Relaxed surfaces of S2Nb2P11Ni7Mo3 (P3m1)

Miller indices refer to the conventional cell with roughly a = 3.4 Å, c = 36.2 Å. A slab's termination, or an adsorbate's site, needn't be the most stable one. Unless it was free, the lattice is the bulk crystal's, which may come from another functional.

A (0001) slab (3 Mo, 2 Nb, 7 Ni, 11 P and 2 S atoms), relaxed in RPBE with the first 19 atoms held:
25
Lattice="3.3615 0 0 -1.6807 2.9111 0 0 0 47.7535" pbc="T T F"
Ni 0 0 11.783
P 1.681 0.97 12.998
Ni 0 0 14.296
P 0 1.941 15.529
Mo 0 0 17.064
P 0 1.941 18.588
Ni 0 0 19.846
P 1.681 0.97 21.102
Mo 0 0 22.628
P 1.681 0.97 24.164
Ni 0 0 25.395
P 0 1.941 26.659
Ni 0 0 27.926
P 1.681 0.97 29.16
Mo 0 0 30.691
P 1.681 0.97 32.222
Ni 0 0 33.456
P 0 1.941 34.756
Ni 0 0 35.97
S 0 1.941 7.331
Nb 0 0 8.905
P 0 1.941 10.545
P 1.681 0.97 37.209
Nb 0 0 38.849
S 1.681 0.97 40.423

A (0001) slab (3 Mo, 2 Nb, 7 Ni, 11 P and 2 S atoms), relaxed in RPBE with the first 12 atoms held:
25
Lattice="3.3615 0 0 -1.6807 2.9111 0 0 0 47.7535" pbc="T T F"
S 0 1.941 6.081
Nb 0 0 7.655
P 0 1.941 9.295
Ni 0 0 10.533
P 1.681 0.97 11.748
Ni 0 0 13.046
P 0 1.941 14.279
Mo 0 0 15.814
P 0 1.941 17.338
Ni 0 0 18.596
P 1.681 0.97 19.852
Mo 0 0 21.378
P 1.681 0.97 22.927
Ni 0 0 24.183
P 0 1.941 25.466
Ni 0 0 26.752
P 1.681 0.97 28.012
Mo 0 0 29.551
P 1.681 0.97 31.093
Ni 0 0 32.354
P 0 1.941 33.672
Ni 0 0 34.903
P 1.681 0.97 36.138
Nb 0 0 37.778
S 1.681 0.97 39.353

A (0001) slab with C added as an adsorbate (1 C, 12 Mo, 8 Nb, 28 Ni, 44 P and 8 S atoms), relaxed in RPBE with the first 52 atoms held:
101
Lattice="6.7229 0 0 -3.3615 5.8222 0 0 0 47.7535" pbc="T T F"
S 1.681 0.97 6.08
S 5.042 0.97 6.08
S 0 3.881 6.08
S 3.361 3.881 6.08
Nb 0 0 7.654
Nb 3.361 0 7.654
Nb -1.681 2.911 7.654
Nb 1.681 2.911 7.654
P 1.681 0.97 9.295
P 5.042 0.97 9.295
P 0 3.881 9.295
P 3.361 3.881 9.295
Ni 0 0 10.533
Ni 3.361 0 10.533
Ni -1.681 2.911 10.533
Ni 1.681 2.911 10.533
P 0 1.941 11.748
P 3.361 1.941 11.748
P -1.681 4.852 11.748
P 1.681 4.852 11.748
Ni 0 0 13.047
Ni 3.361 0 13.047
Ni -1.681 2.911 13.047
Ni 1.681 2.911 13.047
P 1.681 0.97 14.281
P 5.042 0.97 14.281
P 0 3.881 14.281
P 3.361 3.881 14.281
Mo 0 0 15.813
Mo 3.361 0 15.813
Mo -1.681 2.911 15.813
Mo 1.681 2.911 15.813
P 1.681 0.97 17.343
P 5.042 0.97 17.343
P 0 3.881 17.343
P 3.361 3.881 17.343
Ni 0 0 18.577
Ni 3.361 0 18.577
Ni -1.681 2.911 18.577
Ni 1.681 2.911 18.577
P 0 1.941 19.845
P 3.361 1.941 19.845
P -1.681 4.852 19.845
P 1.681 4.852 19.845
Ni 0 0 21.108
Ni 3.361 0 21.108
Ni -1.681 2.911 21.108
Ni 1.681 2.911 21.108
P 1.681 0.97 22.34
P 5.042 0.97 22.34
P 0 3.881 22.34
P 3.361 3.881 22.34
Mo 0 0 23.893
Mo -1.68 2.911 23.893
Mo 1.68 2.911 23.893
Mo 0 5.822 23.893
P 1.681 0.97 25.429
P 5.042 0.97 25.429
P 0 3.881 25.431
P 3.361 3.882 25.429
Ni 0 0 26.71
Ni 3.361 0.001 26.708
Ni 1.682 2.911 26.708
Ni 5.041 2.911 26.708
P 0 1.94 27.989
P 3.361 1.941 27.993
P -1.681 4.852 27.989
P 1.681 4.852 27.989
Mo 0 0 29.528
Mo -1.677 2.913 29.523
Mo 1.677 2.913 29.523
Mo 0 5.818 29.523
P 0 1.942 31.076
P 3.361 1.941 31.062
P -1.679 4.851 31.076
P 1.679 4.851 31.076
Ni 0 0 32.325
Ni 3.361 0.008 32.326
Ni 1.687 2.907 32.326
Ni 5.036 2.907 32.326
P 1.684 0.972 33.627
P 5.039 0.972 33.627
P 0 3.881 33.619
P 3.361 3.877 33.627
Ni 0 0 34.86
Ni 3.361 0.013 34.897
Ni 1.692 2.905 34.897
Ni 5.031 2.905 34.897
P 3.361 1.941 36.202
P 0 1.955 36.151
P -1.668 4.845 36.151
P 1.668 4.845 36.151
Nb 0 0 37.684
Nb 3.361 0.027 37.793
Nb 1.704 2.898 37.793
Nb 5.019 2.898 37.793
S 3.361 1.941 39.375
S 0 1.844 39.462
S -1.764 4.9 39.462
S 1.764 4.9 39.462
C 0 0 39.962

A (0001) slab with C added as an adsorbate (1 C, 12 Mo, 8 Nb, 28 Ni, 44 P and 8 S atoms), relaxed in RPBE with the first 48 atoms held:
101
Lattice="6.7229 0 0 -3.3615 5.8222 0 0 0 47.7535" pbc="T T F"
S 0 1.941 6.081
S 3.361 1.941 6.081
S -1.681 4.852 6.081
S 1.681 4.852 6.081
Nb 0 0 7.655
Nb 3.361 0 7.655
Nb -1.681 2.911 7.655
Nb 1.681 2.911 7.655
P 0 1.941 9.295
P 3.361 1.941 9.295
P -1.681 4.852 9.295
P 1.681 4.852 9.295
Ni 0 0 10.533
Ni 3.361 0 10.533
Ni -1.681 2.911 10.533
Ni 1.681 2.911 10.533
P 1.681 0.97 11.748
P 5.042 0.97 11.748
P 0 3.881 11.748
P 3.361 3.881 11.748
Ni 0 0 13.046
Ni 3.361 0 13.046
Ni -1.681 2.911 13.046
Ni 1.681 2.911 13.046
P 0 1.941 14.279
P 3.361 1.941 14.279
P -1.681 4.852 14.279
P 1.681 4.852 14.279
Mo 0 0 15.814
Mo 3.361 0 15.814
Mo -1.681 2.911 15.814
Mo 1.681 2.911 15.814
P 0 1.941 17.338
P 3.361 1.941 17.338
P -1.681 4.852 17.338
P 1.681 4.852 17.338
Ni 0 0 18.596
Ni 3.361 0 18.596
Ni -1.681 2.911 18.596
Ni 1.681 2.911 18.596
P 1.681 0.97 19.852
P 5.042 0.97 19.852
P 0 3.881 19.852
P 3.361 3.881 19.852
Mo 0 0 21.378
Mo 3.361 0 21.378
Mo -1.681 2.911 21.378
Mo 1.681 2.911 21.378
P 1.681 0.97 22.923
P 5.042 0.97 22.923
P 0 3.881 22.925
P 3.361 3.881 22.923
Ni 0 0 24.182
Ni 3.361 0.002 24.183
Ni 1.682 2.91 24.183
Ni 5.041 2.91 24.183
P 0 1.94 25.467
P 3.361 1.941 25.469
P -1.681 4.852 25.467
P 1.681 4.852 25.467
Ni 0 0 26.758
Ni -1.68 2.912 26.756
Ni 1.68 2.912 26.756
Ni 0 5.821 26.756
P 1.68 0.97 28.016
P 5.043 0.97 28.016
P 0 3.881 28.02
P 3.361 3.882 28.016
Mo 0 0 29.561
Mo 3.361 0.004 29.555
Mo 1.685 2.909 29.555
Mo 5.038 2.909 29.555
P 1.682 0.971 31.108
P 5.041 0.971 31.108
P 0 3.881 31.095
P 3.361 3.88 31.108
Ni 0 0 32.356
Ni -1.675 2.915 32.355
Ni 1.675 2.915 32.355
Ni 0 5.815 32.355
P 0 1.945 33.662
P 3.361 1.941 33.654
P -1.677 4.85 33.662
P 1.677 4.85 33.662
Ni 0 0 34.894
Ni -1.669 2.918 34.931
Ni 1.669 2.918 34.931
Ni 0 5.809 34.931
P 1.693 0.978 36.184
P 5.03 0.978 36.184
P 0 3.881 36.235
P 3.361 3.867 36.184
Nb 0 0 37.717
Nb -1.657 2.925 37.825
Nb 1.657 2.925 37.825
Nb 0 5.795 37.825
S 0 3.881 39.408
S 1.597 0.922 39.494
S 5.126 0.922 39.494
S 3.361 3.978 39.494
C 0 0 39.995

A (0001) slab with CH3 added as an adsorbate (1 C, 3 H, 12 Mo, 8 Nb, 28 Ni, 44 P and 8 S atoms), relaxed in RPBE with the first 52 atoms held:
104
Lattice="6.7229 0 0 -3.3615 5.8222 0 0 0 47.7535" pbc="T T F"
S 1.681 0.97 6.08
S 5.042 0.97 6.08
S 0 3.881 6.08
S 3.361 3.881 6.08
Nb 0 0 7.654
Nb 3.361 0 7.654
Nb -1.681 2.911 7.654
Nb 1.681 2.911 7.654
P 1.681 0.97 9.295
P 5.042 0.97 9.295
P 0 3.881 9.295
P 3.361 3.881 9.295
Ni 0 0 10.533
Ni 3.361 0 10.533
Ni -1.681 2.911 10.533
Ni 1.681 2.911 10.533
P 0 1.941 11.748
P 3.361 1.941 11.748
P -1.681 4.852 11.748
P 1.681 4.852 11.748
Ni 0 0 13.047
Ni 3.361 0 13.047
Ni -1.681 2.911 13.047
Ni 1.681 2.911 13.047
P 1.681 0.97 14.281
P 5.042 0.97 14.281
P 0 3.881 14.281
P 3.361 3.881 14.281
Mo 0 0 15.813
Mo 3.361 0 15.813
Mo -1.681 2.911 15.813
Mo 1.681 2.911 15.813
P 1.681 0.97 17.343
P 5.042 0.97 17.343
P 0 3.881 17.343
P 3.361 3.881 17.343
Ni 0 0 18.577
Ni 3.361 0 18.577
Ni -1.681 2.911 18.577
Ni 1.681 2.911 18.577
P 0 1.941 19.845
P 3.361 1.941 19.845
P -1.681 4.852 19.845
P 1.681 4.852 19.845
Ni 0 0 21.108
Ni 3.361 0 21.108
Ni -1.681 2.911 21.108
Ni 1.681 2.911 21.108
P 1.681 0.97 22.34
P 5.042 0.97 22.34
P 0 3.881 22.34
P 3.361 3.881 22.34
Mo 0 -0.001 23.894
Mo 3.361 0 23.893
Mo -1.681 2.911 23.894
Mo 1.681 2.911 23.894
P 1.681 0.97 25.429
P 5.042 0.97 25.429
P 0 3.882 25.429
P 3.361 3.881 25.43
Ni 0 0 26.71
Ni 3.361 0 26.711
Ni -1.681 2.911 26.71
Ni 1.681 2.911 26.71
P 0 1.941 27.99
P 3.362 1.941 27.994
P -1.681 4.852 27.994
P 1.681 4.852 27.994
Mo 0 0.004 29.527
Mo 3.361 0 29.527
Mo -1.677 2.909 29.527
Mo 1.678 2.909 29.527
P 0 1.941 31.086
P 3.362 1.942 31.072
P -1.682 4.852 31.072
P 1.681 4.851 31.072
Ni 3.361 0 32.326
Ni 1.69 2.916 32.33
Ni 5.033 2.916 32.33
Ni 3.361 5.812 32.33
P 1.677 0.972 33.633
P 5.046 0.973 33.633
P 0 3.877 33.633
P 3.361 3.881 33.661
Ni 0 0.019 34.893
Ni 3.361 0 34.87
Ni -1.664 2.902 34.893
Ni 1.664 2.902 34.893
P 3.361 1.934 36.112
P -1.675 4.855 36.112
P 1.675 4.855 36.112
P 0 1.941 36.207
Nb 3.361 0 37.733
Nb 1.741 2.946 37.751
Nb 4.982 2.946 37.751
Nb 3.361 5.753 37.751
S 0 1.941 39.251
S 3.361 1.935 39.347
S -1.676 4.855 39.347
S 1.676 4.855 39.347
C 0 1.941 41.073
H 0.912 1.435 41.406
H 5.829 1.403 41.406
H -0.019 2.984 41.406
